Relaxed structures from a DFT study of interstitial O at the 1/2⟨110⟩ edge dislocation in Cu (Fm-3m)

They can include metastable forms and reference structures, such as a clean host or a free molecule. Learned potentials proposed many of the starting structures, and made any amorphous part.

The defect in the dipole's cell (Cu744O), relaxed in PBEsol with the first 498 atoms held:
745
Lattice="39.2928 0 0 0.0652 24.6673 2.1821 0 0 8.7284" pbc="T T T"
Cu 5.089 1.185 0.643
Cu 7.713 1.241 0.63
Cu 12.999 1.242 0.629
Cu 15.63 1.194 0.639
Cu 10.354 1.254 0.627
Cu 18.799 7.198 0.646
Cu 33.928 0.782 0.716
Cu 36.534 0.855 0.705
Cu 39.145 0.963 0.687
Cu 2.47 1.083 0.664
Cu 4.413 7.314 0.707
Cu 16.393 7.328 0.745
Cu 6.801 7.376 0.841
Cu 14.007 7.36 0.882
Cu 9.194 7.347 0.952
Cu 11.606 7.337 0.968
Cu 11.69 3.262 1.247
Cu 1.09 3.043 1.344
Cu 19.637 3.057 1.338
Cu 3.714 3.163 1.313
Cu 6.355 3.248 1.277
Cu 14.358 3.248 1.267
Cu 17.007 3.177 1.303
Cu 9.016 3.266 1.251
Cu 27.552 8.967 1.328
Cu 30.038 8.955 1.322
Cu 32.524 8.962 1.328
Cu 35.009 8.998 1.342
Cu 30.016 2.782 1.385
Cu 32.599 2.797 1.386
Cu 35.184 2.846 1.381
Cu 37.776 2.931 1.367
Cu 37.483 9.075 1.36
Cu 0.648 9.191 1.385
Cu 20.147 9.207 1.397
Cu 3.089 9.328 1.43
Cu 17.708 9.346 1.448
Cu 34.923 15.206 1.37
Cu 37.361 15.303 1.44
Cu 5.526 9.432 1.498
Cu 15.269 9.433 1.52
Cu 0.508 15.44 1.487
Cu 2.964 15.559 1.514
Cu 5.437 15.64 1.531
Cu 7.921 15.679 1.546
Cu 12.893 15.679 1.548
Cu 10.399 9.442 1.607
Cu 12.832 9.444 1.587
Cu 7.966 9.455 1.571
Cu 10.407 15.689 1.554
Cu 10.356 5.27 1.825
Cu 13.034 5.269 1.841
Cu 4.961 5.233 1.935
Cu 15.742 5.24 1.909
Cu 7.671 5.276 1.856
Cu 21.044 5.02 2.031
Cu 38.989 5.01 2.039
Cu 2.3 5.124 2.001
Cu 18.425 5.138 1.986
Cu 28.745 4.833 2.072
Cu 31.298 4.831 2.073
Cu 23.625 4.925 2.056
Cu 26.189 4.862 2.068
Cu 33.853 4.858 2.071
Cu 36.414 4.918 2.061
Cu 33.744 11.046 2.075
Cu 36.209 11.102 2.103
Cu 38.665 11.208 2.132
Cu 1.818 11.341 2.164
Cu 4.266 11.46 2.203
Cu 6.72 11.522 2.248
Cu 16.533 11.468 2.212
Cu 36.041 17.319 2.158
Cu 38.456 17.451 2.243
Cu 35.344 23.451 2.234
Cu 37.963 23.549 2.213
Cu 1.288 23.669 2.191
Cu 3.9 23.779 2.171
Cu 6.506 23.856 2.16
Cu 9.114 23.892 2.158
Cu 11.727 23.894 2.159
Cu 14.338 23.862 2.16
Cu 9.175 11.532 2.286
Cu 11.625 11.528 2.291
Cu 14.078 11.518 2.26
Cu 1.626 17.575 2.27
Cu 4.123 17.67 2.273
Cu 6.636 17.729 2.274
Cu 14.188 17.732 2.275
Cu 9.154 17.755 2.276
Cu 11.671 17.755 2.277
Cu 3.779 1.138 2.835
Cu 6.399 1.22 2.817
Cu 14.316 1.224 2.814
Cu 16.941 1.15 2.831
Cu 9.031 1.251 2.81
Cu 11.678 1.251 2.809
Cu 24.998 6.94 2.784
Cu 27.512 6.899 2.781
Cu 30.03 6.886 2.78
Cu 32.547 6.896 2.782
Cu 35.064 6.934 2.784
Cu 22.495 7.017 2.787
Cu 37.572 7.008 2.784
Cu 0.765 7.115 2.794
Cu 20.02 7.13 2.805
Cu 3.209 7.248 2.841
Cu 34.956 13.138 2.828
Cu 32.625 0.761 2.899
Cu 35.231 0.814 2.894
Cu 37.838 0.906 2.879
Cu 1.16 1.023 2.858
Cu 17.591 7.269 2.869
Cu 37.408 13.226 2.871
Cu 0.561 13.357 2.907
Cu 3.01 13.484 2.937
Cu 5.608 7.36 2.953
Cu 15.2 7.36 2.996
Cu 5.47 13.57 2.965
Cu 7.936 13.607 2.993
Cu 10.403 13.612 3.007
Cu 12.869 13.604 2.997
Cu 15.334 13.572 2.97
Cu 0.148 19.567 3.039
Cu 2.738 19.674 3.008
Cu 5.306 19.753 2.991
Cu 7.864 19.8 2.985
Cu 10.417 19.815 2.985
Cu 12.971 19.803 2.987
Cu 12.81 7.347 3.118
Cu 7.995 7.365 3.088
Cu 36.807 19.45 3.092
Cu 10.399 7.336 3.155
Cu 7.683 3.263 3.444
Cu 10.353 3.264 3.428
Cu 13.026 3.259 3.437
Cu 39.077 2.984 3.539
Cu 2.4 3.104 3.512
Cu 18.324 3.12 3.504
Cu 5.032 3.214 3.477
Cu 15.685 3.222 3.467
Cu 28.795 8.958 3.506
Cu 31.281 8.956 3.506
Cu 33.767 8.975 3.517
Cu 36.248 9.031 3.533
Cu 31.308 2.786 3.568
Cu 33.891 2.817 3.567
Cu 36.479 2.884 3.558
Cu 21.371 9.142 3.562
Cu 38.715 9.129 3.553
Cu 1.87 9.259 3.587
Cu 18.926 9.278 3.602
Cu 4.307 9.389 3.643
Cu 36.143 15.245 3.589
Cu 38.58 15.371 3.648
Cu 14.05 9.445 3.74
Cu 16.489 9.4 3.664
Cu 6.747 9.452 3.719
Cu 1.733 15.503 3.684
Cu 4.199 15.605 3.705
Cu 6.678 15.664 3.721
Cu 9.164 15.687 3.733
Cu 11.65 15.686 3.735
Cu 14.135 15.665 3.723
Cu 38.032 21.527 3.731
Cu 1.356 21.648 3.703
Cu 3.956 21.751 3.683
Cu 6.545 21.821 3.673
Cu 14.296 21.827 3.674
Cu 9.128 21.856 3.671
Cu 11.711 21.858 3.672
Cu 9.183 9.448 3.778
Cu 11.615 9.441 3.786
Cu 35.399 21.422 3.766
Cu 9.018 5.274 4.016
Cu 11.693 5.269 4.009
Cu 17.093 5.196 4.133
Cu 6.315 5.265 4.074
Cu 14.385 5.262 4.051
Cu 24.909 4.889 4.246
Cu 35.132 4.884 4.25
Cu 22.338 4.968 4.228
Cu 37.699 4.961 4.234
Cu 0.993 5.065 4.204
Cu 19.741 5.077 4.194
Cu 3.622 5.183 4.154
Cu 32.511 11.035 4.245
Cu 27.468 4.844 4.253
Cu 30.021 4.828 4.255
Cu 32.575 4.841 4.255
Cu 34.978 11.068 4.271
Cu 37.438 11.149 4.3
Cu 0.595 11.273 4.329
Cu 5.203 23.822 4.347
Cu 15.642 23.831 4.346
Cu 7.809 23.879 4.34
Cu 10.42 23.897 4.341
Cu 13.033 23.882 4.341
Cu 3.041 11.406 4.365
Cu 17.758 11.419 4.373
Cu 5.492 11.499 4.407
Cu 15.305 11.501 4.418
Cu 37.243 17.382 4.391
Cu 0.389 17.517 4.444
Cu 34.033 23.419 4.424
Cu 36.653 23.495 4.406
Cu 39.272 23.609 4.384
Cu 2.595 23.727 4.363
Cu 7.948 11.531 4.452
Cu 10.4 11.53 4.475
Cu 12.851 11.526 4.461
Cu 2.872 17.626 4.455
Cu 5.379 17.704 4.455
Cu 7.895 17.745 4.457
Cu 12.93 17.747 4.459
Cu 10.413 17.758 4.459
Cu 2.47 1.083 5.029
Cu 5.089 1.185 5.007
Cu 7.713 1.241 4.994
Cu 12.999 1.242 4.993
Cu 15.63 1.194 5.003
Cu 10.354 1.254 4.991
Cu 26.254 6.915 4.964
Cu 28.771 6.889 4.962
Cu 31.288 6.888 4.963
Cu 33.806 6.911 4.966
Cu 23.744 6.974 4.967
Cu 36.32 6.966 4.966
Cu 21.253 7.069 4.975
Cu 38.819 7.058 4.969
Cu 1.993 7.179 4.992
Cu 18.799 7.198 5.011
Cu 33.728 13.119 4.987
Cu 36.183 13.174 5.033
Cu 33.928 0.782 5.08
Cu 36.534 0.855 5.07
Cu 39.145 0.963 5.051
Cu 4.413 7.314 5.071
Cu 16.393 7.328 5.109
Cu 38.631 13.289 5.072
Cu 1.784 13.423 5.105
Cu 4.239 13.533 5.133
Cu 6.801 7.376 5.206
Cu 14.007 7.36 5.246
Cu 6.703 13.594 5.162
Cu 9.17 13.612 5.185
Cu 11.636 13.61 5.187
Cu 14.101 13.593 5.167
Cu 38.132 19.508 5.243
Cu 1.447 19.623 5.204
Cu 4.023 19.717 5.18
Cu 6.586 19.781 5.169
Cu 9.141 19.811 5.166
Cu 11.694 19.812 5.167
Cu 14.249 19.785 5.171
Cu 9.194 7.347 5.316
Cu 11.606 7.337 5.332
Cu 35.464 19.403 5.313
Cu 6.355 3.248 5.641
Cu 14.358 3.248 5.632
Cu 9.016 3.266 5.615
Cu 11.69 3.262 5.612
Cu 35.184 2.846 5.746
Cu 37.776 2.931 5.731
Cu 1.09 3.043 5.708
Cu 19.637 3.057 5.702
Cu 3.714 3.163 5.677
Cu 17.007 3.177 5.668
Cu 27.552 8.967 5.693
Cu 30.038 8.955 5.686
Cu 32.524 8.962 5.692
Cu 35.009 8.998 5.707
Cu 37.483 9.075 5.724
Cu 34.923 15.206 5.734
Cu 30.016 2.782 5.75
Cu 32.599 2.797 5.75
Cu 0.648 9.191 5.75
Cu 20.147 9.207 5.761
Cu 3.089 9.328 5.794
Cu 17.708 9.346 5.812
Cu 37.361 15.303 5.804
Cu 5.526 9.432 5.862
Cu 15.269 9.433 5.884
Cu 7.966 9.455 5.936
Cu 0.508 15.44 5.851
Cu 2.964 15.559 5.878
Cu 5.437 15.64 5.896
Cu 7.921 15.679 5.91
Cu 10.407 15.689 5.918
Cu 12.893 15.679 5.912
Cu 36.717 21.469 5.93
Cu 39.343 21.589 5.898
Cu 2.658 21.703 5.874
Cu 5.251 21.791 5.859
Cu 7.837 21.843 5.854
Cu 13.003 21.847 5.855
Cu 10.42 21.861 5.854
Cu 10.399 9.442 5.971
Cu 12.832 9.444 5.951
Cu 7.671 5.276 6.22
Cu 10.356 5.27 6.189
Cu 13.034 5.268 6.205
Cu 18.425 5.138 6.35
Cu 4.961 5.233 6.299
Cu 15.742 5.24 6.273
Cu 28.745 4.833 6.436
Cu 31.298 4.831 6.437
Cu 23.625 4.925 6.421
Cu 26.189 4.862 6.432
Cu 33.853 4.858 6.435
Cu 36.414 4.918 6.425
Cu 21.044 5.02 6.395
Cu 38.989 5.01 6.403
Cu 2.3 5.124 6.365
Cu 33.744 11.046 6.439
Cu 36.209 11.102 6.468
Cu 38.665 11.208 6.496
Cu 1.818 11.341 6.528
Cu 36.041 17.319 6.522
Cu 3.9 23.779 6.536
Cu 6.506 23.856 6.524
Cu 9.114 23.892 6.523
Cu 11.727 23.894 6.523
Cu 14.338 23.862 6.525
Cu 4.266 11.46 6.567
Cu 6.72 11.522 6.612
Cu 9.175 11.532 6.65
Cu 14.078 11.518 6.624
Cu 16.533 11.468 6.577
Cu 38.456 17.451 6.607
Cu 1.626 17.575 6.634
Cu 4.123 17.67 6.637
Cu 6.636 17.729 6.638
Cu 14.188 17.732 6.639
Cu 9.154 17.755 6.641
Cu 11.671 17.755 6.642
Cu 35.344 23.451 6.598
Cu 37.963 23.549 6.577
Cu 1.288 23.669 6.555
Cu 11.625 11.528 6.655
Cu 24.998 6.94 7.148
Cu 27.512 6.899 7.145
Cu 30.03 6.886 7.144
Cu 32.547 6.896 7.146
Cu 35.064 6.934 7.148
Cu 37.572 7.008 7.148
Cu 37.838 0.906 7.243
Cu 1.16 1.023 7.222
Cu 3.779 1.138 7.199
Cu 6.399 1.22 7.181
Cu 14.316 1.224 7.178
Cu 16.941 1.15 7.195
Cu 9.031 1.251 7.173
Cu 11.678 1.251 7.173
Cu 22.495 7.017 7.151
Cu 0.765 7.115 7.157
Cu 20.02 7.13 7.168
Cu 3.209 7.248 7.204
Cu 17.591 7.269 7.233
Cu 34.956 13.138 7.192
Cu 37.408 13.226 7.235
Cu 32.625 0.761 7.263
Cu 35.231 0.814 7.258
Cu 5.608 7.36 7.316
Cu 0.561 13.357 7.271
Cu 3.01 13.484 7.302
Cu 5.47 13.57 7.33
Cu 15.334 13.572 7.334
Cu 7.864 19.8 7.349
Cu 10.417 19.815 7.349
Cu 15.2 7.36 7.36
Cu 7.936 13.607 7.357
Cu 10.403 13.612 7.371
Cu 12.869 13.604 7.362
Cu 0.148 19.567 7.403
Cu 2.738 19.674 7.372
Cu 5.306 19.753 7.355
Cu 12.971 19.803 7.351
Cu 10.399 7.336 7.519
Cu 12.809 7.347 7.482
Cu 7.995 7.365 7.452
Cu 36.807 19.45 7.456
Cu 5.032 3.214 7.841
Cu 15.685 3.222 7.83
Cu 7.683 3.263 7.808
Cu 10.353 3.264 7.792
Cu 13.026 3.259 7.801
Cu 31.308 2.786 7.932
Cu 33.891 2.817 7.931
Cu 36.479 2.884 7.921
Cu 39.077 2.984 7.902
Cu 2.4 3.104 7.875
Cu 18.324 3.12 7.868
Cu 28.795 8.958 7.869
Cu 31.281 8.956 7.869
Cu 33.767 8.975 7.881
Cu 36.248 9.031 7.896
Cu 21.371 9.142 7.926
Cu 38.715 9.129 7.917
Cu 1.87 9.259 7.951
Cu 18.926 9.278 7.965
Cu 4.307 9.389 8.007
Cu 16.489 9.4 8.028
Cu 36.143 15.245 7.954
Cu 38.58 15.371 8.013
Cu 1.733 15.503 8.049
Cu 3.956 21.751 8.048
Cu 6.545 21.821 8.037
Cu 14.296 21.827 8.038
Cu 9.128 21.856 8.036
Cu 11.711 21.858 8.036
Cu 9.183 9.448 8.142
Cu 14.05 9.445 8.104
Cu 6.747 9.452 8.083
Cu 4.199 15.605 8.07
Cu 6.678 15.664 8.086
Cu 9.164 15.687 8.098
Cu 11.65 15.686 8.099
Cu 14.135 15.665 8.088
Cu 35.399 21.422 8.13
Cu 38.032 21.527 8.095
Cu 1.356 21.648 8.067
Cu 11.615 9.441 8.15
Cu 6.315 5.265 8.438
Cu 9.018 5.274 8.38
Cu 11.693 5.269 8.373
Cu 14.385 5.262 8.414
Cu 3.622 5.183 8.518
Cu 17.093 5.196 8.497
Cu 27.468 4.844 8.616
Cu 30.021 4.828 8.618
Cu 32.575 4.841 8.619
Cu 24.909 4.889 8.609
Cu 35.132 4.884 8.613
Cu 22.338 4.968 8.592
Cu 37.699 4.961 8.597
Cu 0.993 5.065 8.568
Cu 19.741 5.077 8.558
Cu 32.511 11.035 8.608
Cu 34.978 11.068 8.635
Cu 37.438 11.149 8.663
Cu 0.595 11.273 8.693
Cu 3.041 11.406 8.729
Cu 17.758 11.419 8.737
Cu 39.272 23.609 8.749
Cu 2.595 23.727 8.727
Cu 5.203 23.822 8.711
Cu 15.642 23.831 8.711
Cu 7.809 23.879 8.705
Cu 10.42 23.897 8.706
Cu 13.033 23.882 8.706
Cu 5.492 11.499 8.771
Cu 7.948 11.531 8.816
Cu 10.4 11.53 8.839
Cu 12.851 11.526 8.825
Cu 15.305 11.501 8.782
Cu 37.243 17.382 8.756
Cu 0.389 17.517 8.809
Cu 2.872 17.626 8.82
Cu 5.379 17.704 8.82
Cu 7.895 17.745 8.822
Cu 12.93 17.747 8.823
Cu 10.413 17.758 8.824
Cu 34.033 23.419 8.789
Cu 36.653 23.495 8.771
Cu 26.254 6.915 9.328
Cu 28.771 6.889 9.326
Cu 31.288 6.888 9.327
Cu 33.806 6.911 9.329
Cu 23.744 6.974 9.331
Cu 36.32 6.966 9.33
Cu 21.253 7.069 9.338
Cu 38.819 7.058 9.332
Cu 1.993 7.179 9.356
Cu 33.728 13.119 9.352
Cu 36.183 13.174 9.398
Cu 38.631 13.289 9.437
Cu 1.784 13.423 9.47
Cu 4.239 13.533 9.498
Cu 6.703 13.594 9.527
Cu 9.17 13.612 9.549
Cu 14.101 13.593 9.532
Cu 4.023 19.717 9.545
Cu 6.586 19.781 9.534
Cu 9.141 19.811 9.531
Cu 11.694 19.812 9.532
Cu 14.249 19.785 9.536
Cu 11.636 13.61 9.552
Cu 38.132 19.508 9.608
Cu 1.447 19.623 9.568
Cu 35.464 19.403 9.677
Cu 2.658 21.703 10.239
Cu 5.251 21.791 10.224
Cu 7.837 21.843 10.218
Cu 13.003 21.847 10.22
Cu 10.42 21.861 10.219
Cu 36.717 21.469 10.295
Cu 39.343 21.589 10.263
Cu 26.096 0.785 0.703
Cu 28.709 0.757 0.712
Cu 31.322 0.753 0.715
Cu 23.492 0.863 0.691
Cu 20.871 0.98 0.678
Cu 18.252 1.098 0.658
Cu 25.072 9 1.346
Cu 27.431 2.801 1.382
Cu 22.253 2.94 1.36
Cu 24.847 2.851 1.375
Cu 22.6 9.078 1.367
Cu 22.708 15.247 1.412
Cu 25.184 15.163 1.35
Cu 20.28 15.442 1.466
Cu 15.37 15.642 1.529
Cu 17.835 15.566 1.501
Cu 28.836 17.316 1.923
Cu 31.255 17.288 1.94
Cu 26.443 17.261 1.996
Cu 33.651 17.262 2.034
Cu 26.348 11.046 2.076
Cu 28.812 11.035 2.053
Cu 31.277 11.03 2.055
Cu 23.883 11.094 2.108
Cu 21.426 11.209 2.135
Cu 23.959 17.117 2.101
Cu 18.981 11.356 2.17
Cu 21.597 17.454 2.212
Cu 19.16 17.584 2.249
Cu 24.811 23.443 2.217
Cu 27.446 23.408 2.236
Cu 22.173 23.573 2.199
Cu 19.557 23.687 2.183
Cu 16.945 23.792 2.169
Cu 16.683 17.677 2.264
Cu 30.09 23.396 2.251
Cu 32.728 23.404 2.251
O 24.875 18.748 2.504
Cu 25.144 13.123 2.828
Cu 27.598 13.119 2.781
Cu 30.047 13.115 2.766
Cu 32.5 13.109 2.786
Cu 24.794 0.818 2.882
Cu 27.401 0.769 2.893
Cu 30.025 0.764 2.902
Cu 22.185 0.916 2.867
Cu 19.562 1.04 2.851
Cu 22.685 13.204 2.87
Cu 20.242 13.366 2.898
Cu 17.792 13.492 2.934
Cu 20.643 19.588 3.021
Cu 18.079 19.689 3
Cu 15.523 19.762 2.991
Cu 23.155 19.483 3.094
Cu 31.457 19.366 3.235
Cu 34.125 19.371 3.172
Cu 28.855 19.389 3.259
Cu 26.391 19.46 3.386
Cu 20.948 2.997 3.531
Cu 23.834 9.033 3.539
Cu 26.311 8.979 3.519
Cu 26.396 15.192 3.505
Cu 28.831 15.207 3.461
Cu 31.265 15.191 3.466
Cu 33.703 15.186 3.517
Cu 26.138 2.822 3.562
Cu 28.722 2.791 3.566
Cu 23.551 2.892 3.55
Cu 23.949 15.195 3.597
Cu 21.513 15.37 3.628
Cu 19.068 15.513 3.667
Cu 16.607 15.61 3.698
Cu 22.078 21.56 3.719
Cu 19.468 21.671 3.698
Cu 16.877 21.765 3.682
Cu 24.764 21.427 3.762
Cu 30.136 21.402 3.828
Cu 32.769 21.381 3.806
Cu 27.523 21.464 3.833
Cu 27.646 17.306 4.143
Cu 30.058 17.301 4.105
Cu 27.578 11.041 4.244
Cu 30.044 11.031 4.232
Cu 32.462 17.271 4.161
Cu 22.654 11.147 4.307
Cu 25.114 11.066 4.277
Cu 20.204 11.286 4.333
Cu 25.234 17.245 4.275
Cu 34.847 17.275 4.28
Cu 22.822 17.359 4.377
Cu 20.399 17.527 4.417
Cu 17.931 17.636 4.441
Cu 26.128 23.429 4.409
Cu 28.8 23.433 4.444
Cu 31.421 23.405 4.438
Cu 23.495 23.504 4.383
Cu 20.863 23.629 4.377
Cu 18.247 23.746 4.358
Cu 15.438 17.708 4.452
Cu 20.876 0.975 5.039
Cu 18.251 1.099 5.023
Cu 26.369 13.125 4.985
Cu 28.822 13.117 4.951
Cu 31.273 13.108 4.954
Cu 23.914 13.162 5.039
Cu 26.097 0.783 5.07
Cu 28.709 0.754 5.075
Cu 31.329 0.758 5.085
Cu 23.491 0.863 5.056
Cu 21.464 13.293 5.066
Cu 19.017 13.434 5.097
Cu 16.563 13.538 5.133
Cu 21.961 19.516 5.23
Cu 19.362 19.64 5.191
Cu 16.8 19.729 5.176
Cu 24.726 19.414 5.369
Cu 30.139 19.374 5.439
Cu 32.783 19.363 5.393
Cu 27.538 19.387 5.499
Cu 30.051 15.197 5.638
Cu 27.431 2.799 5.746
Cu 22.252 2.941 5.724
Cu 24.846 2.85 5.739
Cu 25.071 9.002 5.711
Cu 22.6 9.081 5.733
Cu 25.175 15.207 5.732
Cu 27.616 15.204 5.658
Cu 32.484 15.183 5.669
Cu 22.73 15.294 5.797
Cu 20.291 15.447 5.83
Cu 15.371 15.642 5.893
Cu 17.839 15.566 5.864
Cu 26.113 21.392 5.94
Cu 23.42 21.475 5.888
Cu 20.778 21.607 5.889
Cu 18.174 21.72 5.87
Cu 15.586 21.801 5.86
Cu 28.814 21.41 6.022
Cu 31.449 21.386 6.004
Cu 34.087 21.394 5.971
Cu 28.853 17.302 6.296
Cu 31.263 17.286 6.305
Cu 28.812 11.034 6.417
Cu 31.277 11.029 6.418
Cu 26.346 11.052 6.441
Cu 26.437 17.296 6.354
Cu 33.655 17.262 6.399
Cu 23.883 11.103 6.476
Cu 21.427 11.217 6.5
Cu 18.98 11.354 6.532
Cu 24.038 17.318 6.489
Cu 19.556 23.688 6.549
Cu 16.944 23.793 6.534
Cu 21.62 17.454 6.576
Cu 19.171 17.584 6.612
Cu 16.687 17.676 6.628
Cu 27.445 23.403 6.6
Cu 30.109 23.41 6.626
Cu 32.732 23.407 6.618
Cu 24.811 23.452 6.574
Cu 22.186 23.558 6.558
Cu 27.599 13.118 7.144
Cu 30.049 13.11 7.13
Cu 24.796 0.815 7.248
Cu 22.183 0.918 7.231
Cu 19.564 1.038 7.213
Cu 25.142 13.143 7.192
Cu 32.5 13.108 7.15
Cu 22.686 13.225 7.236
Cu 30.015 0.749 7.261
Cu 27.401 0.761 7.254
Cu 20.237 13.363 7.261
Cu 17.79 13.492 7.297
Cu 23.259 19.461 7.388
Cu 20.651 19.579 7.378
Cu 18.08 19.686 7.364
Cu 15.523 19.761 7.354
Cu 34.124 19.372 7.537
Cu 26.106 19.384 7.567
Cu 28.813 19.378 7.634
Cu 31.448 19.365 7.601
Cu 28.835 15.202 7.823
Cu 31.266 15.19 7.831
Cu 26.14 2.821 7.925
Cu 28.723 2.787 7.929
Cu 23.552 2.892 7.914
Cu 20.948 2.997 7.896
Cu 23.834 9.034 7.903
Cu 26.312 8.979 7.882
Cu 23.948 15.239 7.945
Cu 26.402 15.194 7.866
Cu 33.703 15.186 7.881
Cu 21.505 15.369 7.991
Cu 19.064 15.511 8.031
Cu 16.88 21.763 8.046
Cu 16.606 15.61 8.061
Cu 24.747 21.439 8.076
Cu 22.096 21.543 8.071
Cu 19.475 21.664 8.059
Cu 27.434 21.384 8.161
Cu 30.12 21.389 8.194
Cu 32.766 21.38 8.171
Cu 27.632 17.306 8.489
Cu 30.054 17.297 8.47
Cu 32.46 17.271 8.525
Cu 27.582 11.037 8.607
Cu 30.044 11.032 8.598
Cu 25.116 11.066 8.637
Cu 25.241 17.256 8.588
Cu 34.847 17.275 8.645
Cu 22.652 11.146 8.668
Cu 20.201 11.281 8.696
Cu 22.828 17.384 8.704
Cu 23.494 23.508 8.749
Cu 20.871 23.624 8.733
Cu 18.25 23.743 8.722
Cu 20.398 17.523 8.78
Cu 17.929 17.635 8.802
Cu 15.436 17.708 8.815
Cu 26.122 23.417 8.772
Cu 28.766 23.396 8.789
Cu 31.415 23.398 8.804
Cu 26.376 13.113 9.345
Cu 28.823 13.121 9.315
Cu 31.274 13.109 9.32
Cu 23.913 13.153 9.393
Cu 21.455 13.277 9.426
Cu 19.013 13.431 9.462
Cu 16.561 13.539 9.498
Cu 24.542 19.459 9.463
Cu 16.799 19.728 9.54
Cu 21.931 19.521 9.561
Cu 19.359 19.637 9.553
Cu 27.489 19.381 9.775
Cu 30.131 19.372 9.795
Cu 32.782 19.363 9.755
Cu 27.616 15.206 10.021
Cu 30.049 15.201 10.004
Cu 32.483 15.184 10.033
Cu 20.777 21.609 10.247
Cu 18.175 21.718 10.235
Cu 15.586 21.801 10.223
Cu 26.098 21.387 10.315
Cu 34.085 21.394 10.334
Cu 23.396 21.503 10.273
Cu 28.777 21.389 10.361
Cu 31.441 21.382 10.365
